Relaxed surfaces of InZr3N2 (P63/mmc)

Miller indices refer to the conventional cell with roughly a = 3.3 Å, c = 20.4 Å. A slab's termination, or an adsorbate's site, needn't be the most stable one. Unless it was free, the lattice is the bulk crystal's, which may come from another functional.

A (0001) slab (2 In, 4 N and 6 Zr atoms), relaxed in r2SCAN with the first 7 atoms held:
12
Lattice="3.2589 0 0 -1.6294 2.8223 0 0 0 32.8758" pbc="T T F"
N 0 1.882 11.282
Zr 0 0 12.591
N 1.629 0.941 13.9
Zr 0 1.882 15.194
In 0 0 17.682
Zr 0 1.882 20.169
N 1.629 0.941 21.463
In 0 0 7.472
Zr 1.629 0.941 9.953
Zr 0 0 22.78
N 0 1.882 24.063
Zr 1.629 0.941 25.386

A (0001) slab with CO added as an adsorbate (1 C, 6 In, 12 N, 1 O and 18 Zr atoms), relaxed in r2SCAN with the first 27 atoms held:
38
Lattice="0 5.6446 0 -4.8883 2.8223 0 0 0 32.8758" pbc="T T F"
In 0 0 6.222
In -1.629 2.822 6.222
In -3.259 5.645 6.222
Zr -1.629 0.941 8.703
Zr -3.259 3.763 8.703
Zr 0 3.763 8.703
N -3.259 1.882 10.032
N 0 1.882 10.032
N -1.629 4.704 10.032
Zr 0 0 11.341
Zr -1.629 2.822 11.341
Zr -3.259 5.645 11.341
N -1.629 0.941 12.65
N -3.259 3.763 12.65
N 0 3.763 12.65
Zr -3.259 1.882 13.944
Zr 0 1.882 13.944
Zr -1.629 4.704 13.944
In 0 0 16.432
In -1.629 2.822 16.432
In -3.259 5.645 16.432
Zr -3.259 1.882 18.919
Zr 0 1.882 18.919
Zr -1.629 4.704 18.919
N -1.629 0.941 20.213
N -3.259 3.763 20.213
N 0 3.763 20.213
Zr -4.874 2.83 21.486
Zr -1.633 2.823 21.496
Zr -3.26 5.641 21.496
N -0.006 1.854 22.825
N -1.596 4.723 22.828
N -3.286 7.535 22.825
Zr -0.014 3.799 24.177
Zr -1.605 6.555 24.177
Zr -3.331 3.722 24.254
C -4.82 2.862 25.426
O -1.082 5.02 25.722
